Relaxed structures from a DFT study of these cases:
- a single Mo adatom on Ru(0001), with a quarter layer of O in hcp hollows (2×2)
- a 2-atom Mo cluster on Ru(0001), with a quarter layer of O in hcp hollows (2×2)
- a 3-atom Mo cluster on Ru(0001), with a quarter layer of O in hcp hollows (2×2)
- a 4-atom Mo cluster on Ru(0001), with a quarter layer of O in hcp hollows (2×2)
- a 5-atom Mo cluster on Ru(0001), with a quarter layer of O in hcp hollows (2×2)
- a 6-atom Mo cluster on Ru(0001), with a quarter layer of O in hcp hollows (2×2)

They can include metastable forms and reference structures, such as a clean host or a free molecule. Learned potentials proposed many of the starting structures, and made any amorphous part.

A slab (Mo5O4Ru64), relaxed in RPBE with the first 32 atoms held:
73
Lattice="10.788 0 0 -5.394 9.3427 0 0 0 26" pbc="T T F"
Ru -0.004 1.56 2
Ru 2.693 1.56 2
Ru 5.39 1.56 2
Ru 8.087 1.56 2
Ru -1.353 3.896 2
Ru 1.344 3.896 2
Ru 4.041 3.896 2
Ru 6.738 3.896 2
Ru -2.701 6.231 2
Ru -0.004 6.231 2
Ru 2.693 6.231 2
Ru 5.39 6.231 2
Ru -4.05 8.567 2
Ru -1.353 8.567 2
Ru 1.344 8.567 2
Ru 4.041 8.567 2
Ru 1.344 0.781 4.126
Ru 4.041 0.781 4.126
Ru 6.738 0.781 4.126
Ru 9.435 0.781 4.126
Ru -0.004 3.117 4.126
Ru 2.693 3.117 4.126
Ru 5.39 3.117 4.126
Ru 8.087 3.117 4.126
Ru -1.353 5.453 4.126
Ru 1.344 5.453 4.126
Ru 4.041 5.453 4.126
Ru 6.738 5.453 4.126
Ru -2.701 7.788 4.126
Ru -0.004 7.788 4.126
Ru 2.693 7.788 4.126
Ru 5.39 7.788 4.126
Ru -0.004 1.545 6.271
Ru 2.69 1.543 6.308
Ru 8.089 1.543 6.308
Ru 5.39 1.559 6.25
Ru -1.348 3.903 6.294
Ru 1.34 3.903 6.294
Ru 4.044 3.906 6.294
Ru 6.735 3.906 6.294
Ru -2.703 6.233 6.263
Ru -0.004 6.199 6.302
Ru 2.694 6.233 6.264
Ru 5.39 6.22 6.294
Ru -4.034 8.582 6.304
Ru -1.36 8.581 6.3
Ru 1.352 8.581 6.3
Ru 4.026 8.582 6.304
Ru 5.39 7.784 8.346
Ru 2.705 3.1 8.396
Ru 8.075 3.1 8.396
Ru 5.39 3.223 8.432
Ru 4.113 5.42 8.44
Ru 6.667 5.42 8.44
Ru 1.404 0.738 8.465
Ru 9.375 0.738 8.465
Ru -0.004 3.126 8.493
Ru -0.004 7.753 8.452
Ru -2.72 7.856 8.47
Ru 2.711 7.856 8.471
Ru 3.994 0.783 8.565
Ru 6.785 0.783 8.564
Ru -1.34 5.421 8.595
Ru 1.332 5.421 8.594
O 5.39 1.717 9.736
O -0.005 1.461 9.762
O -2.869 6.296 9.752
O 2.861 6.295 9.752
Mo -1.203 3.861 10.65
Mo 1.197 3.862 10.649
Mo -1.135 8.482 10.626
Mo 1.121 8.481 10.627
Mo -0.004 5.968 10.831

A slab (Mo5O4Ru64), relaxed in PBEsol with the first 32 atoms held:
73
Lattice="10.788 0 0 -5.394 9.3427 0 0 0 26" pbc="T T F"
Ru -0.004 1.56 2
Ru 2.693 1.56 2
Ru 5.39 1.56 2
Ru 8.087 1.56 2
Ru -1.353 3.896 2
Ru 1.344 3.896 2
Ru 4.041 3.896 2
Ru 6.738 3.896 2
Ru -2.701 6.231 2
Ru -0.004 6.231 2
Ru 2.693 6.231 2
Ru 5.39 6.231 2
Ru -4.05 8.567 2
Ru -1.353 8.567 2
Ru 1.344 8.567 2
Ru 4.041 8.567 2
Ru 1.344 0.781 4.126
Ru 4.041 0.781 4.126
Ru 6.738 0.781 4.126
Ru 9.435 0.781 4.126
Ru -0.004 3.117 4.126
Ru 2.693 3.117 4.126
Ru 5.39 3.117 4.126
Ru 8.087 3.117 4.126
Ru -1.353 5.453 4.126
Ru 1.344 5.453 4.126
Ru 4.041 5.453 4.126
Ru 6.738 5.453 4.126
Ru -2.701 7.788 4.126
Ru -0.004 7.788 4.126
Ru 2.693 7.788 4.126
Ru 5.39 7.788 4.126
Ru -0.004 1.542 6.223
Ru 5.39 1.558 6.209
Ru -1.346 3.898 6.236
Ru 1.339 3.898 6.236
Ru 4.045 3.908 6.245
Ru 6.734 3.908 6.245
Ru -2.707 6.234 6.215
Ru -0.004 6.198 6.229
Ru 2.699 6.234 6.215
Ru 5.39 6.218 6.243
Ru -4.034 8.583 6.249
Ru -1.368 8.584 6.236
Ru 1.359 8.584 6.236
Ru 4.025 8.583 6.249
Ru 2.686 1.542 6.252
Ru 8.093 1.542 6.252
Ru 2.702 3.101 8.306
Ru 8.079 3.103 8.306
Ru 5.39 3.223 8.331
Ru 4.12 5.413 8.34
Ru 6.659 5.413 8.34
Ru -0.004 7.757 8.331
Ru 5.389 7.784 8.255
Ru 1.412 0.733 8.362
Ru 9.367 0.734 8.362
Ru 3.987 0.777 8.436
Ru 6.793 0.778 8.433
Ru -0.004 3.131 8.377
Ru -1.333 5.426 8.429
Ru 1.326 5.424 8.427
Ru -2.718 7.855 8.367
Ru 2.708 7.857 8.369
O -0.005 1.459 9.574
O 5.391 1.688 9.561
O -2.83 6.264 9.578
O 2.821 6.265 9.578
Mo -1.147 8.482 10.443
Mo 1.125 8.495 10.446
Mo -1.186 3.942 10.483
Mo 1.179 3.934 10.482
Mo 0.003 6.065 10.595

A slab (Mo5O4Ru64), relaxed in RPBE with the first 32 atoms held:
73
Lattice="10.788 0 0 -5.394 9.3427 0 0 0 26" pbc="T T F"
Ru -0.004 1.56 2
Ru 2.693 1.56 2
Ru 5.39 1.56 2
Ru 8.087 1.56 2
Ru -1.353 3.896 2
Ru 1.344 3.896 2
Ru 4.041 3.896 2
Ru 6.738 3.896 2
Ru -2.701 6.231 2
Ru -0.004 6.231 2
Ru 2.693 6.231 2
Ru 5.39 6.231 2
Ru -4.05 8.567 2
Ru -1.353 8.567 2
Ru 1.344 8.567 2
Ru 4.041 8.567 2
Ru 1.344 0.781 4.126
Ru 4.041 0.781 4.126
Ru 6.738 0.781 4.126
Ru 9.435 0.781 4.126
Ru -0.004 3.117 4.126
Ru 2.693 3.117 4.126
Ru 5.39 3.117 4.126
Ru 8.087 3.117 4.126
Ru -1.353 5.453 4.126
Ru 1.344 5.453 4.126
Ru 4.041 5.453 4.126
Ru 6.738 5.453 4.126
Ru -2.701 7.788 4.126
Ru -0.004 7.788 4.126
Ru 2.693 7.788 4.126
Ru 5.39 7.788 4.126
Ru 5.39 1.561 6.241
Ru 2.685 1.541 6.293
Ru -0.003 1.564 6.288
Ru 8.091 1.575 6.287
Ru -1.353 3.897 6.3
Ru 1.355 3.921 6.27
Ru 4.045 3.916 6.306
Ru 6.754 3.891 6.287
Ru -2.697 6.23 6.291
Ru 0.023 6.227 6.272
Ru 2.694 6.232 6.263
Ru 5.385 6.228 6.329
Ru -4.044 8.569 6.308
Ru -1.374 8.569 6.294
Ru 1.364 8.561 6.31
Ru 4.036 8.563 6.329
Ru 9.406 0.738 8.448
Ru 4.057 0.787 8.387
Ru 6.684 0.751 8.436
Ru 0.061 3.147 8.403
Ru 2.723 3.082 8.362
Ru 5.333 3.089 8.436
Ru 1.326 5.443 8.434
Ru -1.296 5.495 8.409
Ru -0.017 7.832 8.361
Ru 5.435 7.812 8.393
Ru 1.334 0.808 8.458
Ru 4.124 5.433 8.5
Ru 6.686 5.44 8.45
Ru -2.686 7.765 8.462
Ru 2.716 7.875 8.507
Ru 8.111 3.123 8.693
O 2.69 6.23 9.667
O 0.912 2.114 10.14
O -1.79 6.732 10.149
Mo 7.655 1.294 10.608
Mo 6.308 3.595 10.606
Mo -0.957 2.462 10.686
Mo -2.403 4.935 10.694
O 6.757 2.316 12.185
Mo 8.425 3.292 12.538

A slab (Mo5O4Ru64), relaxed in PBEsol with the first 32 atoms held:
73
Lattice="10.788 0 0 -5.394 9.3427 0 0 0 26" pbc="T T F"
Ru -0.004 1.56 2
Ru 2.693 1.56 2
Ru 5.39 1.56 2
Ru 8.087 1.56 2
Ru -1.353 3.896 2
Ru 1.344 3.896 2
Ru 4.041 3.896 2
Ru 6.738 3.896 2
Ru -2.701 6.231 2
Ru -0.004 6.231 2
Ru 2.693 6.231 2
Ru 5.39 6.231 2
Ru -4.05 8.567 2
Ru -1.353 8.567 2
Ru 1.344 8.567 2
Ru 4.041 8.567 2
Ru 1.344 0.781 4.126
Ru 4.041 0.781 4.126
Ru 6.738 0.781 4.126
Ru 9.435 0.781 4.126
Ru -0.004 3.117 4.126
Ru 2.693 3.117 4.126
Ru 5.39 3.117 4.126
Ru 8.087 3.117 4.126
Ru -1.353 5.453 4.126
Ru 1.344 5.453 4.126
Ru 4.041 5.453 4.126
Ru 6.738 5.453 4.126
Ru -2.701 7.788 4.126
Ru -0.004 7.788 4.126
Ru 2.693 7.788 4.126
Ru 5.39 7.788 4.126
Ru 2.698 1.539 6.234
Ru -0.01 1.562 6.228
Ru 5.377 1.553 6.173
Ru 8.12 1.559 6.241
Ru 1.34 3.914 6.234
Ru 4.034 3.931 6.232
Ru 6.755 3.925 6.241
Ru -2.702 6.225 6.228
Ru 0.009 6.218 6.235
Ru 2.698 6.234 6.217
Ru 1.371 8.543 6.232
Ru -4.035 8.575 6.245
Ru -1.368 8.582 6.234
Ru -1.364 3.889 6.278
Ru 5.392 6.214 6.259
Ru 4.028 8.577 6.259
Ru 6.72 0.738 8.232
Ru 2.699 3.105 8.241
Ru 5.343 3.123 8.232
Ru -0.011 7.799 8.241
Ru 1.43 0.741 8.327
Ru 4.011 0.764 8.32
Ru 1.275 5.413 8.344
Ru 5.402 7.795 8.267
Ru -2.693 7.882 8.327
Ru 0.042 3.207 8.363
Ru -1.251 5.448 8.363
Ru 4.129 5.4 8.37
Ru 2.691 7.891 8.37
Ru 9.393 0.723 8.487
Ru 6.667 5.445 8.487
Ru 8.049 3.095 8.616
O 2.697 6.233 9.46
O 0.286 1.617 9.693
O -2.505 6.455 9.694
O 5.513 1.631 9.788
Mo 7.49 1.259 10.553
Mo 6.179 3.53 10.553
Mo -1.265 2.44 10.678
Mo -2.569 4.7 10.677
Mo 7.842 2.975 12.387

A slab (Mo6O4Ru64), relaxed in r2SCAN+rVV10 with the first 32 atoms held:
74
Lattice="10.788 0 0 -5.394 9.3427 0 0 0 26" pbc="T T F"
Ru -0.004 1.56 2
Ru 2.693 1.56 2
Ru 5.39 1.56 2
Ru 8.087 1.56 2
Ru -1.353 3.896 2
Ru 1.344 3.896 2
Ru 4.041 3.896 2
Ru 6.738 3.896 2
Ru -2.701 6.231 2
Ru -0.004 6.231 2
Ru 2.693 6.231 2
Ru 5.39 6.231 2
Ru -4.05 8.567 2
Ru -1.353 8.567 2
Ru 1.344 8.567 2
Ru 4.041 8.567 2
Ru 1.344 0.781 4.126
Ru 4.041 0.781 4.126
Ru 6.738 0.781 4.126
Ru 9.435 0.781 4.126
Ru -0.004 3.117 4.126
Ru 2.693 3.117 4.126
Ru 5.39 3.117 4.126
Ru 8.087 3.117 4.126
Ru -1.353 5.453 4.126
Ru 1.344 5.453 4.126
Ru 4.041 5.453 4.126
Ru 6.738 5.453 4.126
Ru -2.701 7.788 4.126
Ru -0.004 7.788 4.126
Ru 2.693 7.788 4.126
Ru 5.39 7.788 4.126
Ru 5.402 1.575 6.202
Ru -1.355 3.871 6.211
Ru 1.349 3.911 6.235
Ru 6.739 3.882 6.223
Ru -2.699 6.231 6.214
Ru 0.009 6.209 6.246
Ru 5.368 6.254 6.211
Ru -4.048 8.549 6.244
Ru -1.349 8.575 6.217
Ru 1.361 8.57 6.225
Ru 4.031 8.575 6.224
Ru -0.012 1.55 6.257
Ru 2.69 1.551 6.251
Ru 8.101 1.56 6.264
Ru 4.054 3.889 6.253
Ru 2.685 6.237 6.25
Ru 1.342 0.798 8.334
Ru 4.04 0.831 8.35
Ru 2.703 3.132 8.303
Ru 5.391 3.104 8.332
Ru 1.371 5.442 8.33
Ru 6.711 5.432 8.293
Ru 4.043 5.456 8.304
Ru 9.438 0.783 8.376
Ru 6.717 0.863 8.407
Ru 0.118 3.059 8.351
Ru -1.357 5.462 8.389
Ru -2.671 7.739 8.411
Ru -0.064 7.722 8.364
Ru 2.78 7.731 8.396
Ru 5.4 7.806 8.405
Ru 8.015 3.082 8.502
Mo 1.366 8.672 10.134
Mo -1.183 3.521 10.211
Mo 7.466 5.208 10.544
Mo -1.253 6.828 10.497
Mo -4.133 7.752 10.535
Mo -1.79 9.207 10.534
O 1.819 0.12 11.202
O -0.166 8.449 11.429
O -1.497 5.009 11.492
O 6.209 6.234 11.574

A slab (Mo6O4Ru64, net moment 0.4 μB), relaxed in r2SCAN+rVV10 with the first 32 atoms held:
74
Lattice="10.788 0 0 -5.394 9.3427 0 0 0 26" pbc="T T F"
Ru -0.004 1.56 2
Ru 2.693 1.56 2
Ru 5.39 1.56 2
Ru 8.087 1.56 2
Ru -1.353 3.896 2
Ru 1.344 3.896 2
Ru 4.041 3.896 2
Ru 6.738 3.896 2
Ru -2.701 6.231 2
Ru -0.004 6.231 2
Ru 2.693 6.231 2
Ru 5.39 6.231 2
Ru -4.05 8.567 2
Ru -1.353 8.567 2
Ru 1.344 8.567 2
Ru 4.041 8.567 2
Ru 1.344 0.781 4.126
Ru 4.041 0.781 4.126
Ru 6.738 0.781 4.126
Ru 9.435 0.781 4.126
Ru -0.004 3.117 4.126
Ru 2.693 3.117 4.126
Ru 5.39 3.117 4.126
Ru 8.087 3.117 4.126
Ru -1.353 5.453 4.126
Ru 1.344 5.453 4.126
Ru 4.041 5.453 4.126
Ru 6.738 5.453 4.126
Ru -2.701 7.788 4.126
Ru -0.004 7.788 4.126
Ru 2.693 7.788 4.126
Ru 5.39 7.788 4.126
Ru 5.38 1.533 6.227
Ru 0.006 1.563 6.222
Ru 8.066 1.563 6.243
Ru -1.341 3.906 6.238
Ru 4.013 3.881 6.196
Ru 6.734 3.896 6.228
Ru -2.696 6.231 6.217
Ru 2.677 6.242 6.232
Ru 5.389 6.22 6.213
Ru -4.031 8.582 6.244
Ru 2.697 1.542 6.262
Ru 1.343 3.907 6.264
Ru -0.006 6.218 6.259
Ru -1.359 8.577 6.258
Ru 1.372 8.569 6.264
Ru 4.024 8.579 6.253
Ru 9.379 0.8 8.316
Ru 2.698 3.113 8.343
Ru 5.375 3.15 8.311
Ru 8.063 3.12 8.321
Ru 4.073 5.426 8.319
Ru 6.704 5.421 8.318
Ru -0.008 7.782 8.274
Ru 3.979 0.729 8.389
Ru 6.832 0.724 8.363
Ru 1.42 0.762 8.445
Ru -0.003 3.221 8.361
Ru -1.27 5.391 8.363
Ru 1.272 5.409 8.38
Ru -2.665 7.841 8.376
Ru 5.386 7.776 8.403
Ru 2.701 7.904 8.44
O 5.461 1.458 9.631
O -0.076 1.659 9.661
O -2.61 6.194 9.715
O 2.604 6.286 9.704
Mo 4.247 4.058 10.494
Mo 6.386 3.154 10.639
Mo 4.48 6.606 10.556
Mo -4.014 8.239 10.58
Mo 4.832 9.262 10.637
Mo 6.684 5.457 10.911

A slab (Mo6O4Ru64), relaxed in r2SCAN+rVV10 with the first 32 atoms held:
74
Lattice="10.788 0 0 -5.394 9.3427 0 0 0 26" pbc="T T F"
Ru -0.004 1.56 2
Ru 2.693 1.56 2
Ru 5.39 1.56 2
Ru 8.087 1.56 2
Ru -1.353 3.896 2
Ru 1.344 3.896 2
Ru 4.041 3.896 2
Ru 6.738 3.896 2
Ru -2.701 6.231 2
Ru -0.004 6.231 2
Ru 2.693 6.231 2
Ru 5.39 6.231 2
Ru -4.05 8.567 2
Ru -1.353 8.567 2
Ru 1.344 8.567 2
Ru 4.041 8.567 2
Ru 1.344 0.781 4.126
Ru 4.041 0.781 4.126
Ru 6.738 0.781 4.126
Ru 9.435 0.781 4.126
Ru -0.004 3.117 4.126
Ru 2.693 3.117 4.126
Ru 5.39 3.117 4.126
Ru 8.087 3.117 4.126
Ru -1.353 5.453 4.126
Ru 1.344 5.453 4.126
Ru 4.041 5.453 4.126
Ru 6.738 5.453 4.126
Ru -2.701 7.788 4.126
Ru -0.004 7.788 4.126
Ru 2.693 7.788 4.126
Ru 5.39 7.788 4.126
Ru 5.397 1.571 6.201
Ru 8.096 1.552 6.243
Ru -1.359 3.88 6.218
Ru 1.34 3.909 6.236
Ru 6.739 3.893 6.229
Ru -2.693 6.229 6.2
Ru 0.002 6.211 6.24
Ru 2.684 6.24 6.248
Ru 5.359 6.254 6.206
Ru -4.053 8.553 6.245
Ru -1.347 8.58 6.215
Ru 1.355 8.572 6.214
Ru 4.028 8.572 6.224
Ru -0.015 1.555 6.256
Ru 2.685 1.552 6.256
Ru 4.048 3.892 6.253
Ru 1.333 0.808 8.341
Ru 2.696 3.132 8.309
Ru 5.392 3.116 8.34
Ru 1.363 5.438 8.331
Ru 4.042 5.456 8.309
Ru 6.716 5.48 8.295
Ru 4.031 0.84 8.383
Ru 9.436 0.784 8.363
Ru 6.72 0.866 8.392
Ru 0.104 3.062 8.361
Ru -1.372 5.462 8.427
Ru -0.055 7.718 8.359
Ru 2.783 7.732 8.41
Ru -2.662 7.76 8.426
Ru 5.4 7.796 8.425
Ru 8.043 3.061 8.461
Mo 1.318 8.696 10.12
Mo -1.205 3.626 10.253
Mo 7.449 5.026 10.456
Mo -1.209 6.891 10.518
Mo -4.087 7.721 10.55
Mo -1.911 9.262 10.553
O 1.696 0.118 11.259
O -0.247 8.5 11.408
O -1.53 5.189 11.513
O 6.36 6.189 11.58

A slab (Mo6O4Ru64), relaxed in r2SCAN+rVV10 with the first 32 atoms held:
74
Lattice="10.788 0 0 -5.394 9.3427 0 0 0 26" pbc="T T F"
Ru -0.004 1.56 2
Ru 2.693 1.56 2
Ru 5.39 1.56 2
Ru 8.087 1.56 2
Ru -1.353 3.896 2
Ru 1.344 3.896 2
Ru 4.041 3.896 2
Ru 6.738 3.896 2
Ru -2.701 6.231 2
Ru -0.004 6.231 2
Ru 2.693 6.231 2
Ru 5.39 6.231 2
Ru -4.05 8.567 2
Ru -1.353 8.567 2
Ru 1.344 8.567 2
Ru 4.041 8.567 2
Ru 1.344 0.781 4.126
Ru 4.041 0.781 4.126
Ru 6.738 0.781 4.126
Ru 9.435 0.781 4.126
Ru -0.004 3.117 4.126
Ru 2.693 3.117 4.126
Ru 5.39 3.117 4.126
Ru 8.087 3.117 4.126
Ru -1.353 5.453 4.126
Ru 1.344 5.453 4.126
Ru 4.041 5.453 4.126
Ru 6.738 5.453 4.126
Ru -2.701 7.788 4.126
Ru -0.004 7.788 4.126
Ru 2.693 7.788 4.126
Ru 5.39 7.788 4.126
Ru -0.002 1.556 6.241
Ru 2.719 1.555 6.226
Ru 5.391 1.561 6.22
Ru -1.345 3.898 6.242
Ru 1.32 3.897 6.245
Ru 4.059 3.885 6.247
Ru -2.704 6.235 6.235
Ru -0.015 6.21 6.243
Ru 2.694 6.234 6.206
Ru 5.402 6.248 6.243
Ru -1.343 8.596 6.222
Ru 1.342 8.585 6.244
Ru 4.064 8.565 6.242
Ru 8.082 1.551 6.26
Ru 6.727 3.895 6.261
Ru -4.047 8.571 6.264
Ru 9.361 0.762 8.348
Ru -0.003 3.088 8.348
Ru 8.123 3.136 8.286
Ru 2.686 3.17 8.263
Ru 3.984 5.435 8.319
Ru 6.708 5.383 8.347
Ru -1.375 5.473 8.341
Ru 1.368 5.463 8.298
Ru -2.616 7.793 8.336
Ru 0.033 7.752 8.264
Ru 2.645 7.773 8.313
Ru 3.965 0.742 8.354
Ru 6.815 0.753 8.375
Ru 1.392 0.857 8.357
Ru 5.403 3.208 8.385
Ru 5.425 7.791 8.665
O 5.362 1.546 9.479
O 0.68 2.048 10.006
O -1.847 6.632 9.995
Mo 4.875 5.926 10.546
Mo 0.193 0.268 10.59
Mo -3.645 7.056 10.581
Mo 3.558 8.054 10.56
O 3.446 6.504 11.883
Mo -3.686 8.784 12.231
Mo 5.158 7.6 12.491

A slab (Mo6O4Ru64), relaxed in r2SCAN+rVV10 with the first 32 atoms held:
74
Lattice="10.788 0 0 -5.394 9.3427 0 0 0 26" pbc="T T F"
Ru -0.004 1.56 2
Ru 2.693 1.56 2
Ru 5.39 1.56 2
Ru 8.087 1.56 2
Ru -1.353 3.896 2
Ru 1.344 3.896 2
Ru 4.041 3.896 2
Ru 6.738 3.896 2
Ru -2.701 6.231 2
Ru -0.004 6.231 2
Ru 2.693 6.231 2
Ru 5.39 6.231 2
Ru -4.05 8.567 2
Ru -1.353 8.567 2
Ru 1.344 8.567 2
Ru 4.041 8.567 2
Ru 1.344 0.781 4.126
Ru 4.041 0.781 4.126
Ru 6.738 0.781 4.126
Ru 9.435 0.781 4.126
Ru -0.004 3.117 4.126
Ru 2.693 3.117 4.126
Ru 5.39 3.117 4.126
Ru 8.087 3.117 4.126
Ru -1.353 5.453 4.126
Ru 1.344 5.453 4.126
Ru 4.041 5.453 4.126
Ru 6.738 5.453 4.126
Ru -2.701 7.788 4.126
Ru -0.004 7.788 4.126
Ru 2.693 7.788 4.126
Ru 5.39 7.788 4.126
Ru 2.679 1.537 6.244
Ru -0.012 1.562 6.231
Ru 5.395 1.554 6.232
Ru 1.31 3.871 6.235
Ru 4.061 3.917 6.244
Ru -2.704 6.23 6.228
Ru 2.719 6.226 6.178
Ru -4.045 8.588 6.239
Ru 1.35 8.591 6.247
Ru 4.029 8.599 6.243
Ru 8.079 1.537 6.276
Ru -1.34 3.905 6.269
Ru 6.722 3.913 6.259
Ru -0.027 6.223 6.253
Ru 5.387 6.205 6.252
Ru -1.35 8.57 6.266
Ru 2.702 3.12 8.249
Ru 8.066 3.121 8.283
Ru 5.38 3.237 8.343
Ru 1.343 5.393 8.253
Ru 2.743 7.814 8.319
Ru 5.383 7.778 8.254
Ru -2.734 7.881 8.348
Ru 1.418 0.731 8.36
Ru 9.342 0.738 8.385
Ru 3.94 0.77 8.351
Ru -0.006 3.209 8.386
Ru 4.104 5.417 8.367
Ru 6.669 5.425 8.366
Ru -0.006 7.748 8.426
Ru 6.789 0.735 8.515
Ru -1.3 5.384 8.486
O -0.005 1.549 9.484
O 5.224 1.748 9.666
O 2.621 6.189 9.728
O -2.846 6.307 9.722
Mo 0.552 5.793 10.549
Mo 1.692 8.062 10.555
Mo -1.286 7.228 10.659
Mo 5.215 0.222 10.941
Mo 0.027 7.395 12.774
Mo 1.201 9.291 12.778

A slab (Mo6O4Ru64), relaxed in r2SCAN+rVV10 with the first 32 atoms held:
74
Lattice="10.788 0 0 -5.394 9.3427 0 0 0 26" pbc="T T F"
Ru -0.004 1.56 2
Ru 2.693 1.56 2
Ru 5.39 1.56 2
Ru 8.087 1.56 2
Ru -1.353 3.896 2
Ru 1.344 3.896 2
Ru 4.041 3.896 2
Ru 6.738 3.896 2
Ru -2.701 6.231 2
Ru -0.004 6.231 2
Ru 2.693 6.231 2
Ru 5.39 6.231 2
Ru -4.05 8.567 2
Ru -1.353 8.567 2
Ru 1.344 8.567 2
Ru 4.041 8.567 2
Ru 1.344 0.781 4.126
Ru 4.041 0.781 4.126
Ru 6.738 0.781 4.126
Ru 9.435 0.781 4.126
Ru -0.004 3.117 4.126
Ru 2.693 3.117 4.126
Ru 5.39 3.117 4.126
Ru 8.087 3.117 4.126
Ru -1.353 5.453 4.126
Ru 1.344 5.453 4.126
Ru 4.041 5.453 4.126
Ru 6.738 5.453 4.126
Ru -2.701 7.788 4.126
Ru -0.004 7.788 4.126
Ru 2.693 7.788 4.126
Ru 5.39 7.788 4.126
Ru 0.008 1.559 6.206
Ru 5.389 1.56 6.236
Ru -2.69 6.225 6.184
Ru 2.7 6.22 6.206
Ru 5.376 6.214 6.244
Ru -4.042 8.588 6.244
Ru 2.697 1.535 6.28
Ru 8.063 1.537 6.252
Ru -1.336 3.916 6.252
Ru 1.326 3.906 6.255
Ru 4.064 3.904 6.28
Ru 6.705 3.883 6.252
Ru -0.013 6.207 6.252
Ru -1.358 8.602 6.252
Ru 1.352 8.599 6.252
Ru 4.038 8.569 6.252
Ru 2.676 3.127 8.283
Ru 8.102 3.124 8.26
Ru -0.01 3.172 8.343
Ru 1.293 5.43 8.343
Ru 6.75 5.388 8.342
Ru -2.64 7.81 8.342
Ru -0.003 7.771 8.26
Ru 3.966 0.73 8.383
Ru 6.846 0.719 8.388
Ru 9.406 0.841 8.351
Ru 5.397 3.208 8.383
Ru -1.329 5.439 8.356
Ru 2.626 7.783 8.351
Ru 5.425 7.768 8.409
Ru 1.4 0.795 8.485
Ru 4.057 5.397 8.485
O 5.404 1.552 9.477
O -0.043 1.698 9.774
O 2.553 6.195 9.775
O -2.801 6.289 9.77
Mo 4.033 8.572 10.359
Mo 5.705 6.183 10.469
Mo -3.85 8.318 10.468
Mo 0.202 0.636 11.543
Mo 3.596 6.514 11.542
Mo 5.133 7.938 12.669

A slab (Mo6O4Ru64), relaxed in RPBE with the first 32 atoms held:
74
Lattice="10.788 0 0 -5.394 9.3427 0 0 0 26" pbc="T T F"
Ru -0.004 1.56 2
Ru 2.693 1.56 2
Ru 5.39 1.56 2
Ru 8.087 1.56 2
Ru -1.353 3.896 2
Ru 1.344 3.896 2
Ru 4.041 3.896 2
Ru 6.738 3.896 2
Ru -2.701 6.231 2
Ru -0.004 6.231 2
Ru 2.693 6.231 2
Ru 5.39 6.231 2
Ru -4.05 8.567 2
Ru -1.353 8.567 2
Ru 1.344 8.567 2
Ru 4.041 8.567 2
Ru 1.344 0.781 4.126
Ru 4.041 0.781 4.126
Ru 6.738 0.781 4.126
Ru 9.435 0.781 4.126
Ru -0.004 3.117 4.126
Ru 2.693 3.117 4.126
Ru 5.39 3.117 4.126
Ru 8.087 3.117 4.126
Ru -1.353 5.453 4.126
Ru 1.344 5.453 4.126
Ru 4.041 5.453 4.126
Ru 6.738 5.453 4.126
Ru -2.701 7.788 4.126
Ru -0.004 7.788 4.126
Ru 2.693 7.788 4.126
Ru 5.39 7.788 4.126
Ru 4.021 3.879 6.232
Ru 5.384 6.234 6.237
Ru -0.01 1.548 6.323
Ru 2.71 1.558 6.299
Ru 5.39 1.557 6.292
Ru 8.108 1.569 6.281
Ru -1.369 3.891 6.331
Ru 1.344 3.902 6.288
Ru 6.757 3.907 6.291
Ru -2.694 6.239 6.281
Ru -0.011 6.233 6.32
Ru 2.68 6.231 6.282
Ru -4.042 8.564 6.284
Ru -1.339 8.574 6.262
Ru 1.357 8.56 6.288
Ru 4.043 8.573 6.292
Ru 6.762 0.743 8.413
Ru 1.37 0.796 8.417
Ru 0.011 3.119 8.416
Ru 2.663 3.097 8.436
Ru 5.428 3.161 8.414
Ru -1.353 5.443 8.419
Ru 3.978 5.419 8.392
Ru 1.335 5.46 8.395
Ru 0.006 7.787 8.414
Ru 2.71 7.775 8.395
Ru 4.069 0.774 8.519
Ru 8.085 3.092 8.545
Ru 6.722 5.487 8.455
Ru -2.674 7.797 8.483
Ru 5.407 7.812 8.514
Ru 9.463 0.812 8.559
O 5.506 0.07 10.037
Mo 5.818 2.037 10.55
Mo 4.029 3.639 10.586
Mo 4.795 6.111 10.564
Mo 6.877 4.552 10.707
Mo -3.621 7.451 10.692
Mo 4.898 8.894 10.705
O 3.822 7.626 11.541
O -4.17 9.169 11.481
O -2.932 5.931 11.668
